Relaxed surfaces of BaTe2F10 (C2/c)

Miller indices refer to the conventional cell with roughly a = 17.2 Å, b = 4.8 Å, c = 10.2 Å, beta = 111.8°. A slab's termination, or an adsorbate's site, needn't be the most stable one. Unless it was free, the lattice is the bulk crystal's, which may come from another functional.

A (100) slab (4 Ba, 40 F and 8 Te atoms), relaxed in r2SCAN+rVV10:
52
Lattice="4.8119 0 0 0 10.0138 0 0 0 30.1731" pbc="T T F"
F 1.215 1.198 7.884
F 3.597 6.205 7.884
F 4.375 3.61 8.495
F 0.437 8.617 8.495
Te 2.695 4.654 8.568
Te 2.117 9.661 8.568
F 3.458 0.834 9.359
F 1.354 5.841 9.359
F 2.139 3.263 9.931
F 2.673 8.27 9.931
F 1.206 0.195 10.168
F 3.606 5.202 10.168
Ba 4.628 2.502 11.109
Ba 0.184 7.509 11.109
F 1.219 4.843 12.077
F 3.593 9.85 12.077
F 2.121 1.776 12.284
F 2.69 6.783 12.284
F 3.488 4.173 12.848
F 1.324 9.18 12.848
Te 2.64 0.367 13.662
Te 2.172 5.374 13.662
F 4.352 1.425 13.778
F 0.46 6.432 13.778
F 1.25 3.797 14.326
F 3.562 8.804 14.326
F 3.656 4.358 15.847
F 1.156 9.365 15.847
F 2.866 1.722 16.396
F 1.946 6.729 16.396
Te 4.578 2.78 16.511
Te 0.234 7.787 16.511
F 1.082 3.981 17.325
F 3.73 8.988 17.325
F 0.284 1.371 17.889
F 4.527 6.378 17.889
F 3.625 3.311 18.096
F 1.187 8.318 18.096
Ba 2.59 0.646 19.064
Ba 2.222 5.653 19.064
F 1.2 2.953 20.005
F 3.612 7.96 20.005
F 4.545 4.892 20.242
F 0.267 9.899 20.242
F 3.76 2.314 20.814
F 1.052 7.321 20.814
Te 0.289 3.501 21.606
Te 4.523 8.508 21.606
F 1.969 4.544 21.678
F 2.843 9.551 21.678
F 1.191 1.95 22.289
F 3.621 6.957 22.289

A (40-1) slab (6 Ba, 60 F and 12 Te atoms), relaxed in r2SCAN+rVV10:
78
Lattice="4.8119 0 0 2.4059 18.6582 0 0 0 30.3649" pbc="T T F"
F 4.477 4.15 7.958
Te 2.829 5.147 8.467
F 3.803 6.797 8.532
F 2.23 3.295 9.033
F 6.198 18.255 9.59
F 1.493 5.895 9.673
F 3.991 17.123 9.813
F 5.312 8.942 10.035
Ba 4.704 2.204 10.133
F 3.717 4.92 10.153
F 2.173 1.106 10.612
Te 2.17 9.868 10.59
F 6.071 11.548 10.668
F 6.189 16.185 11.062
Te 5.17 17.809 11.138
F 2.724 7.991 11.16
F 1.3 3.978 11.744
F 3.509 10.545 11.838
F 4.433 0.142 11.888
Ba 5.051 6.847 11.927
F 3.546 3.043 12.261
F 1.249 9.619 12.255
F 4.432 13.372 12.258
F 2.752 5.667 12.692
Te 2.734 14.301 12.705
F 3.684 15.995 12.78
F 1.275 2.161 13.397
Te 2.214 3.854 13.446
F 2.158 12.473 13.384
F 3.606 8.463 13.827
F 5.304 4.767 13.921
F 6.207 15.101 13.898
F 1.335 7.548 14.227
Ba 4.638 11.329 14.18
F 5.252 18.028 14.319
F 3.615 14.137 14.416
Te 4.555 0.261 14.872
F 2.142 10.127 14.878
F 3.658 1.995 14.977
F 3.56 6.526 15.388
Te 2.662 8.259 15.493
F 2.67 17.052 15.487
F 6.009 13.042 15.949
F 4.372 9.15 16.046
F 1.071 0.972 16.138
Ba 4.986 15.85 16.184
F 1.914 3.753 16.444
F 3.612 0.057 16.538
F 3.416 12.078 16.467
Te 5.004 4.666 16.919
F 1.131 6.359 16.968
F 2.654 14.705 16.981
F 5.939 11.184 17.585
F 4.466 2.854 17.673
Te 2.078 12.877 17.66
F 3.672 5.477 18.104
F 5.191 13.807 18.107
F 3.563 17.559 18.109
Ba 2.166 1.673 18.438
F 2.785 8.378 18.477
F 6.115 16.634 18.527
F 1.106 4.542 18.621
F 4.494 0.53 19.205
Te 4.454 9.369 19.226
F 3.435 10.994 19.303
F 3.553 15.63 19.697
F 5.045 7.414 19.753
Te 2.642 17.31 19.775
F 3.501 3.6 20.212
Ba 2.513 6.316 20.232
F 4.312 18.237 20.33
F 5.633 10.056 20.552
F 0.913 2.625 20.692
F 3.426 8.924 20.775
F 4.988 5.226 21.332
F 3.415 1.723 21.832
Te 4.388 3.374 21.898
F 2.741 4.37 22.407

A (20-1) slab (4 Ba, 40 F and 8 Te atoms), relaxed in r2SCAN+rVV10:
52
Lattice="4.8119 0 0 2.4059 10.5042 0 0 0 29.9488" pbc="T T F"
F 4.283 1.959 7.61
F 1.608 3.191 7.998
F 2.191 8.073 8.366
F 1.631 0.745 8.677
F 4.724 6.873 8.968
Te 5.304 2.213 9.196
Te 5.334 8.809 9.192
F 4.648 4.195 9.352
Ba 2.379 5.472 9.513
F 6.338 10.249 10.008
F 2.05 2.891 10.375
F 3.992 8.997 10.597
F 6.192 7.89 10.661
F 3.726 6.41 11.727
F 5.96 5.336 11.788
F 0.511 1.158 12.174
F 3.719 4.074 12.495
F 5.151 10.301 12.832
Ba 2.67 8.965 12.985
Te 2.21 1.76 13.078
Te 4.655 5.609 13.225
F 5.185 7.568 13.271
F 1.301 3.283 13.886
F 2.932 6.232 14.034
F 1.254 0.86 14.482
F 3.528 1.857 14.532
F 3.69 8.647 15.417
F 5.964 9.644 15.467
F 4.286 4.272 15.915
F 5.917 7.221 16.063
F 2.033 2.936 16.678
Te 2.563 4.895 16.724
Te 5.008 8.744 16.871
Ba 4.547 1.539 16.964
F 2.067 0.203 17.117
F 3.499 6.43 17.454
F 6.706 9.346 17.774
F 3.492 4.094 18.222
F 1.257 5.168 18.161
F 1.026 2.614 19.288
F 3.226 1.507 19.352
F 5.168 7.614 19.574
F 0.88 0.256 19.941
Ba 4.838 5.032 20.436
F 2.57 6.309 20.596
Te 1.883 1.695 20.757
Te 1.914 8.291 20.753
F 2.493 3.631 20.98
F 5.587 9.76 21.272
F 5.027 2.431 21.583
F 5.61 7.313 21.951
F 2.935 8.545 22.339

A (31-1) slab (6 Ba, 60 F and 12 Te atoms), relaxed in r2SCAN+rVV10:
78
Lattice="10.7762 0 0 -5.47 9.7609 0 0 0 27.0786" pbc="T T F"
F -0.636 1.72 7.794
F 6.604 6.081 8.283
F -2.106 8.242 8.306
F 4.976 0.74 8.407
Te 3.047 0.415 8.629
F 7.72 0.918 8.937
F 8.675 3.12 9.25
F 4.281 4.905 9.32
Ba -1.663 5.783 9.382
F 0.455 7.639 9.489
F -4.093 9.718 9.523
Te 9.524 1.398 9.587
F 3.135 2.14 9.58
Te 5.435 6.327 9.886
F 0.116 2.648 10.219
F 6.505 4.775 10.324
F 2.816 7.403 10.262
F -1.746 9.642 10.343
F 0.827 5.461 10.517
Ba 5.87 2.013 10.677
F -3.617 7.114 10.68
Te 1.146 7.323 11.234
F 1.087 9.289 11.245
F 8.534 1.742 11.338
F -0.925 7.272 11.499
F -1.779 4.564 11.65
F 4.892 6.04 11.741
F 5.267 9.172 11.875
F 2.168 1.359 12.147
F 4.024 3.406 12.057
Te 1.988 3.308 12.208
F 6.699 3.486 12.787
Ba -2.82 8.586 12.835
F 2.203 5.15 13.023
F 4.851 0.892 13.071
F 0.292 3.062 13.135
F 3.019 8.074 13.058
F 7.447 5.768 13.163
Te -2.303 4.159 13.498
Te 4.288 9.451 13.58
F 7.163 0.787 13.944
F 5.314 7.841 13.916
F 2.604 2.956 14.008
F -1.034 5.535 14.021
F -0.219 8.46 14.055
Ba 4.805 5.023 14.244
F 0.755 0.362 14.292
Te 5.467 0.541 14.871
F 5.287 2.49 14.931
F 3.43 0.442 15.021
F 7.494 4.437 15.203
F -2.907 7.57 15.338
F 3.763 9.046 15.428
F 2.91 6.337 15.579
F -1.079 2.106 15.74
F 0.898 4.321 15.834
Te 0.839 6.287 15.845
Ba 1.584 1.836 16.402
F 5.601 6.496 16.398
F 1.158 8.148 16.562
F 3.731 3.968 16.736
F -0.831 6.206 16.817
F -4.52 8.835 16.754
F 7.339 1.201 16.86
Te -3.45 7.283 17.193
F 4.32 1.708 17.498
Te 8.707 2.451 17.492
F 6.077 3.892 17.556
F 1.53 5.97 17.59
Ba 3.647 7.826 17.697
F 9.556 0.729 17.829
F -2.296 8.705 17.758
F -0.265 2.93 18.141
Te 4.408 3.434 18.45
F 2.478 3.109 18.671
F 4.09 5.368 18.773
F 6.157 7.528 18.795
F 8.091 2.129 19.285

A (100) slab (6 Ba, 60 F and 12 Te atoms), relaxed in r2SCAN+rVV10 with the first 30 atoms held:
78
Lattice="4.8119 0 0 0 10.0138 0 0 0 38.1225" pbc="T T F"
F 1.251 3.798 14.324
F 3.561 8.804 14.324
F 3.657 4.357 15.849
F 1.155 9.364 15.849
F 2.872 1.722 16.399
F 1.94 6.729 16.399
Te 4.579 2.783 16.51
Te 0.233 7.79 16.51
F 1.08 3.984 17.322
F 3.732 8.991 17.322
F 0.294 1.382 17.89
F 4.518 6.389 17.89
F 3.63 3.312 18.091
F 1.182 8.319 18.091
Ba 2.599 0.644 19.061
Ba 2.213 5.651 19.061
F 1.182 2.983 20.032
F 3.63 7.99 20.032
F 4.518 4.913 20.233
F 0.294 9.92 20.233
F 3.732 2.311 20.8
F 1.08 7.318 20.8
Te 0.233 3.512 21.612
Te 4.579 8.519 21.612
F 1.94 4.573 21.724
F 2.872 9.58 21.724
F 1.155 1.938 22.273
F 3.657 6.945 22.273
F 3.561 2.498 23.799
F 1.251 7.504 23.799
F 1.213 1.195 7.876
F 3.599 6.202 7.876
F 4.374 3.606 8.483
F 0.438 8.613 8.483
Te 2.695 4.652 8.558
Te 2.117 9.659 8.558
F 3.456 0.832 9.353
F 1.356 5.838 9.353
F 2.138 3.26 9.921
F 2.674 8.267 9.921
F 1.204 0.19 10.16
F 3.608 5.197 10.16
Ba 4.628 2.5 11.1
Ba 0.184 7.507 11.1
F 1.222 4.839 12.071
F 3.59 9.845 12.071
F 2.12 1.773 12.275
F 2.692 6.78 12.275
F 3.489 4.17 12.845
F 1.323 9.177 12.845
Te 2.639 0.366 13.656
Te 2.172 5.373 13.656
F 4.351 1.424 13.768
F 0.461 6.431 13.768
F 0.461 4.871 24.354
F 4.351 9.878 24.354
Te 2.639 0.922 24.466
Te 2.172 5.929 24.466
F 1.323 2.125 25.277
F 3.489 7.132 25.277
F 2.692 4.522 25.848
F 2.12 9.529 25.848
F 3.59 1.457 26.051
F 1.222 6.463 26.051
Ba 0.184 3.795 27.022
Ba 4.628 8.802 27.022
F 1.204 1.099 27.963
F 3.608 6.105 27.963
F 2.674 3.035 28.202
F 2.138 8.042 28.202
F 3.456 0.457 28.77
F 1.356 5.464 28.77
Te 2.117 1.643 29.564
F 0.438 2.689 29.639
Te 2.695 6.65 29.564
F 4.374 7.696 29.639
F 1.213 0.093 30.246
F 3.599 5.1 30.246
